Relaxed structures from a DFT study of EtSH adsorbed on amorphous SiO2 with 4.1 OH per nm²

They can include metastable forms and reference structures, such as a clean host or a free molecule. Learned potentials proposed many of the starting structures, and made any amorphous part.

A slab (C2H18O60SSi29), relaxed in r2SCAN+rVV10 with the first 34 atoms held:
110
Lattice="12.0481 0 0 -0.1842 12.0409 0 0 0 32" pbc="T T F"
H 6.495 8.504 5
H 1.397 2.37 5.221
H 5.891 4.253 5.189
H 11.44 11.547 5.236
O 0.269 11.591 5.618
O 0.771 2.226 5.933
O 8.161 3.645 6.092
H 10.633 4.226 6.212
Si 6.606 3.958 6.436
Si 6.571 8.685 6.449
Si 0.771 0.764 6.654
O 7.192 10.182 6.744
H 2.94 4.14 6.884
Si 9.444 3.98 7.027
O 5.941 2.668 7.147
O 7.549 7.546 7.092
O 5.076 8.57 7.086
O 2.237 0.405 7.21
O 6.488 5.182 7.481
O 9.145 0.083 7.704
O 11.695 0.874 7.784
O 9.067 5.368 7.81
O 3.884 10.753 7.875
O 9.703 2.679 7.951
Si 7.654 6.183 7.968
Si 7.948 10.878 8
Si 3.326 0.06 8.346
Si 10.2 1.178 8.301
Si 4.285 9.267 8.312
O 8.806 9.659 8.647
O 2.967 8.441 8.835
O 6.863 11.426 9.101
O 5.329 9.28 9.562
O 2.308 11.819 9.685
Si 3.017 4.296 8.33
O 3.014 5.892 8.462
O 4.471 1.164 8.66
Si 5.367 2.514 8.669
O 4.384 3.745 8.99
O 1.805 3.597 9.154
O 7.315 6.42 9.533
Si 2.851 7.021 9.574
O 6.53 2.619 9.809
O 10.347 1.092 9.902
Si 9.196 9.467 10.214
O 1.407 6.789 10.279
O 11.724 3.274 10.547
O 10.684 9.988 10.495
O 4.133 7.029 10.58
Si 1.29 3.313 10.664
O 8.997 7.954 10.711
Si 7.108 11.486 10.705
O 9.041 3.173 10.79
Si 10.451 2.355 10.921
Si 4.96 8.403 10.912
O 7.963 0.857 11.044
Si 7.606 2.43 11.014
Si 7.651 7.078 10.964
Si 2.007 0.282 11.139
O 8.181 10.358 11.103
O 1.945 1.918 11.215
O 0.333 11.783 11.361
O 6.406 7.998 11.491
O 1.678 4.574 11.648
Si 1.162 6.126 11.744
O 5.866 11.315 11.728
O 3.963 9.261 11.845
Si 11.431 10.569 11.803
O 7.927 6.036 12.16
O 11.699 6.166 12.336
O 0.245 9.314 12.346
O 2.76 11.629 12.272
O 10.741 1.813 12.406
O 7.113 2.754 12.521
O 1.963 7.163 12.725
O 10.376 11.219 12.872
Si 3.368 10.277 12.956
H 3.861 3.678 13.269
Si 1.169 8.454 13.367
Si 5.961 11.263 13.38
Si 10.313 0.682 13.48
H 3.856 1.921 13.455
H 8.016 10.368 13.498
Si 8.237 6.44 13.72
O 9.686 7.196 13.727
O 8.769 0.981 13.831
H 1.538 2.841 13.772
Si 11.179 6.613 13.838
Si 7.385 1.858 13.878
O 2.285 9.495 13.882
O 7.131 10.236 13.858
O 4.571 10.681 13.936
O 6.254 0.71 13.957
C 3.701 2.865 13.98
H 7.009 8.293 14.154
O 7.092 7.353 14.37
O 0.14 7.768 14.417
C 2.299 2.913 14.55
O 8.386 5.082 14.604
H 2.467 5.305 14.631
O 11.252 0.768 14.795
H 4.45 2.942 14.769
O 11.111 5.332 14.83
H 9.298 4.937 14.916
H 7.549 3.705 15.068
H -0.075 4.949 15.123
O 7.281 2.77 15.182
H 2.127 2.098 15.255
H 10.988 1.361 15.501
S 1.998 4.425 15.535

A slab (C2H18O60SSi29), relaxed in r2SCAN+rVV10 with the first 34 atoms held:
110
Lattice="12.0481 0 0 -0.1842 12.0409 0 0 0 32" pbc="T T F"
H 6.495 8.504 5
H 1.397 2.37 5.221
H 5.891 4.253 5.189
H 11.44 11.547 5.236
O 0.269 11.591 5.618
O 0.771 2.226 5.933
O 8.161 3.645 6.092
H 10.633 4.226 6.212
Si 6.606 3.958 6.436
Si 6.571 8.685 6.449
Si 0.771 0.764 6.654
O 7.192 10.182 6.744
H 2.94 4.14 6.884
Si 9.444 3.98 7.027
O 5.941 2.668 7.147
O 7.549 7.546 7.092
O 5.076 8.57 7.086
O 2.237 0.405 7.21
O 6.488 5.182 7.481
O 9.145 0.083 7.704
O 11.695 0.874 7.784
O 9.067 5.368 7.81
O 3.884 10.753 7.875
O 9.703 2.679 7.951
Si 7.654 6.183 7.968
Si 7.948 10.878 8
Si 3.326 0.06 8.346
Si 10.2 1.178 8.301
Si 4.285 9.267 8.312
O 8.806 9.659 8.647
O 2.967 8.441 8.835
O 6.863 11.426 9.101
O 5.329 9.28 9.562
O 2.308 11.819 9.685
Si 3.017 4.293 8.328
O 3.019 5.889 8.456
O 4.472 1.163 8.66
Si 5.367 2.513 8.669
O 4.384 3.743 8.991
O 1.805 3.588 9.145
O 7.318 6.421 9.534
Si 2.853 7.018 9.567
O 6.529 2.618 9.811
O 10.347 1.095 9.902
Si 9.193 9.469 10.215
O 1.406 6.787 10.261
O 11.723 3.279 10.541
O 10.678 9.996 10.498
O 4.134 7.027 10.575
Si 1.29 3.313 10.658
O 8.997 7.957 10.717
Si 7.104 11.488 10.705
O 9.038 3.177 10.785
Si 10.45 2.363 10.915
Si 4.96 8.4 10.911
O 7.963 0.857 11.043
Si 7.605 2.43 11.015
Si 7.653 7.076 10.968
Si 2.005 0.281 11.139
O 8.174 10.356 11.104
O 1.943 1.918 11.216
O 0.327 11.787 11.368
O 6.404 7.99 11.496
O 1.691 4.576 11.627
Si 1.171 6.125 11.728
O 5.859 11.317 11.723
O 3.963 9.258 11.844
Si 11.421 10.576 11.809
O 7.94 6.031 12.159
O 11.706 6.161 12.314
O 2.757 11.625 12.271
O 10.734 1.828 12.404
O 0.228 9.322 12.359
O 7.116 2.753 12.523
O 1.963 7.175 12.699
O 10.357 11.224 12.875
Si 3.363 10.274 12.954
H 3.037 3.075 13.262
Si 1.166 8.45 13.361
H 7.992 10.351 13.441
Si 5.95 11.264 13.375
Si 10.301 0.701 13.469
Si 8.258 6.403 13.724
O 8.751 0.959 13.824
H 5.026 4.489 13.783
Si 11.205 6.581 13.828
O 9.706 7.157 13.754
O 6.227 0.715 13.948
Si 7.373 1.85 13.88
O 2.277 9.494 13.879
O 7.126 10.243 13.851
O 4.565 10.675 13.936
H 3.545 5.437 13.952
H 6.997 8.234 14.162
C 3.313 3.305 14.288
C 4.107 4.597 14.363
O 7.11 7.301 14.392
O 0.146 7.751 14.41
O 8.412 5.032 14.587
O 11.271 0.933 14.749
H 3.885 2.473 14.7
O 11.167 5.275 14.787
H 1.172 2.322 14.881
H -0.065 4.737 14.866
H 9.33 4.86 14.864
H 7.556 3.678 15.088
O 7.253 2.753 15.188
S 1.775 3.456 15.279
H 4.385 4.837 15.39
H 11.119 0.428 15.55

A slab (C2H18O60SSi29), relaxed in r2SCAN+rVV10 with the first 34 atoms held:
110
Lattice="12.0481 0 0 -0.1842 12.0409 0 0 0 32" pbc="T T F"
H 6.495 8.504 5
H 1.397 2.37 5.221
H 5.891 4.253 5.189
H 11.44 11.547 5.236
O 0.269 11.591 5.618
O 0.771 2.226 5.933
O 8.161 3.645 6.092
H 10.633 4.226 6.212
Si 6.606 3.958 6.436
Si 6.571 8.685 6.449
Si 0.771 0.764 6.654
O 7.192 10.182 6.744
H 2.94 4.14 6.884
Si 9.444 3.98 7.027
O 5.941 2.668 7.147
O 7.549 7.546 7.092
O 5.076 8.57 7.086
O 2.237 0.405 7.21
O 6.488 5.182 7.481
O 9.145 0.083 7.704
O 11.695 0.874 7.784
O 9.067 5.368 7.81
O 3.884 10.753 7.875
O 9.703 2.679 7.951
Si 7.654 6.183 7.968
Si 7.948 10.878 8
Si 3.326 0.06 8.346
Si 10.2 1.178 8.301
Si 4.285 9.267 8.312
O 8.806 9.659 8.647
O 2.967 8.441 8.835
O 6.863 11.426 9.101
O 5.329 9.28 9.562
O 2.308 11.819 9.685
Si 3.017 4.293 8.328
O 3.02 5.889 8.456
O 4.472 1.163 8.66
Si 5.367 2.513 8.669
O 4.384 3.743 8.991
O 1.805 3.588 9.146
O 7.319 6.421 9.534
Si 2.854 7.018 9.567
O 6.529 2.618 9.81
O 10.348 1.096 9.903
Si 9.194 9.469 10.215
O 1.406 6.786 10.261
O 11.724 3.279 10.541
O 10.678 9.997 10.498
O 4.135 7.027 10.575
Si 1.291 3.313 10.659
O 8.998 7.957 10.717
Si 7.104 11.488 10.705
O 9.038 3.177 10.785
Si 10.45 2.364 10.915
Si 4.96 8.4 10.911
O 7.963 0.857 11.043
Si 7.605 2.43 11.014
Si 7.654 7.076 10.968
Si 2.005 0.281 11.139
O 8.174 10.356 11.104
O 1.943 1.918 11.216
O 0.328 11.787 11.37
O 6.404 7.99 11.496
O 1.692 4.576 11.628
Si 1.172 6.126 11.729
O 5.859 11.317 11.723
O 3.963 9.258 11.844
Si 11.42 10.577 11.81
O 7.941 6.032 12.159
O 11.707 6.162 12.315
O 2.758 11.626 12.271
O 10.734 1.829 12.404
O 0.227 9.322 12.361
O 7.114 2.754 12.522
O 1.964 7.176 12.699
O 10.354 11.226 12.874
Si 3.364 10.274 12.954
H 3.036 3.092 13.267
Si 1.166 8.45 13.361
H 7.992 10.351 13.433
Si 5.95 11.264 13.375
Si 10.3 0.702 13.469
Si 8.259 6.405 13.725
O 8.75 0.962 13.825
H 5.019 4.497 13.828
Si 11.206 6.582 13.828
O 9.707 7.158 13.754
O 7.128 10.244 13.849
O 6.226 0.716 13.948
Si 7.371 1.852 13.88
O 2.277 9.495 13.879
O 4.567 10.673 13.936
H 3.537 5.443 14.002
H 7.004 8.239 14.163
C 3.303 3.306 14.299
C 4.096 4.595 14.403
O 7.112 7.305 14.392
O 0.147 7.751 14.412
O 8.412 5.034 14.588
O 11.269 0.933 14.749
H 3.869 2.466 14.703
O 11.167 5.276 14.788
H 1.155 2.315 14.856
H -0.066 4.734 14.865
H 9.33 4.863 14.867
H 7.552 3.681 15.089
O 7.248 2.756 15.186
S 1.756 3.441 15.28
H 4.367 4.816 15.436
H 11.121 0.424 15.548

A slab (C2H18O60SSi29), relaxed in r2SCAN+rVV10 with the first 34 atoms held:
110
Lattice="12.0481 0 0 -0.1842 12.0409 0 0 0 32" pbc="T T F"
H 6.495 8.504 5
H 1.397 2.37 5.221
H 5.891 4.253 5.189
H 11.44 11.547 5.236
O 0.269 11.591 5.618
O 0.771 2.226 5.933
O 8.161 3.645 6.092
H 10.633 4.226 6.212
Si 6.606 3.958 6.436
Si 6.571 8.685 6.449
Si 0.771 0.764 6.654
O 7.192 10.182 6.744
H 2.94 4.14 6.884
Si 9.444 3.98 7.027
O 5.941 2.668 7.147
O 7.549 7.546 7.092
O 5.076 8.57 7.086
O 2.237 0.405 7.21
O 6.488 5.182 7.481
O 9.145 0.083 7.704
O 11.695 0.874 7.784
O 9.067 5.368 7.81
O 3.884 10.753 7.875
O 9.703 2.679 7.951
Si 7.654 6.183 7.968
Si 7.948 10.878 8
Si 3.326 0.06 8.346
Si 10.2 1.178 8.301
Si 4.285 9.267 8.312
O 8.806 9.659 8.647
O 2.967 8.441 8.835
O 6.863 11.426 9.101
O 5.329 9.28 9.562
O 2.308 11.819 9.685
Si 3.015 4.293 8.328
O 3.003 5.888 8.465
O 4.471 1.164 8.661
Si 5.367 2.515 8.669
O 4.385 3.747 8.988
O 1.805 3.577 9.14
O 7.321 6.419 9.536
Si 2.848 7.021 9.574
O 6.532 2.622 9.808
O 10.353 1.096 9.903
Si 9.196 9.469 10.214
O 1.404 6.798 10.281
O 10.684 9.991 10.492
O 11.728 3.279 10.55
O 4.134 7.028 10.575
Si 1.298 3.31 10.656
O 9 7.958 10.715
Si 7.107 11.49 10.704
O 9.043 3.177 10.788
Si 10.454 2.363 10.917
Si 4.962 8.399 10.911
O 7.969 0.86 11.032
Si 7.608 2.432 11.012
Si 7.657 7.077 10.968
Si 2.009 0.28 11.14
O 8.179 10.359 11.104
O 1.939 1.914 11.215
O 0.334 11.779 11.377
O 6.408 7.993 11.492
O 1.695 4.577 11.619
Si 1.181 6.124 11.745
O 5.865 11.327 11.727
O 3.97 9.258 11.849
Si 11.428 10.563 11.805
O 7.946 6.042 12.166
O 2.765 11.624 12.268
O 10.742 1.822 12.408
O 11.723 6.139 12.356
O 0.233 9.308 12.357
O 7.121 2.75 12.521
O 1.973 7.173 12.716
O 10.358 11.206 12.869
Si 3.369 10.276 12.955
Si 1.174 8.448 13.368
H 7.991 10.354 13.424
Si 5.953 11.273 13.38
Si 10.296 0.683 13.458
Si 8.26 6.43 13.728
O 8.746 0.939 13.8
O 9.713 7.179 13.753
Si 7.38 1.85 13.876
H 0.955 2.615 13.873
Si 11.206 6.591 13.855
O 2.278 9.503 13.882
O 7.131 10.251 13.85
O 4.569 10.679 13.94
O 6.228 0.721 13.963
H 7.016 8.278 14.149
O 7.121 7.346 14.387
O 0.153 7.762 14.426
S 1.7 3.469 14.598
O 8.403 5.068 14.606
O 11.255 0.904 14.75
O 11.137 5.311 14.848
H 11.918 4.713 14.9
H 9.321 4.905 14.893
H 2.023 0.509 14.984
H 7.576 3.688 15.072
O 7.304 2.754 15.185
H 3.588 1.282 15.265
H 11.181 0.285 15.479
C 2.608 1.088 15.701
C 1.892 2.381 16.049
H 0.909 2.201 16.482
H 2.745 0.478 16.598
H 2.47 2.977 16.757
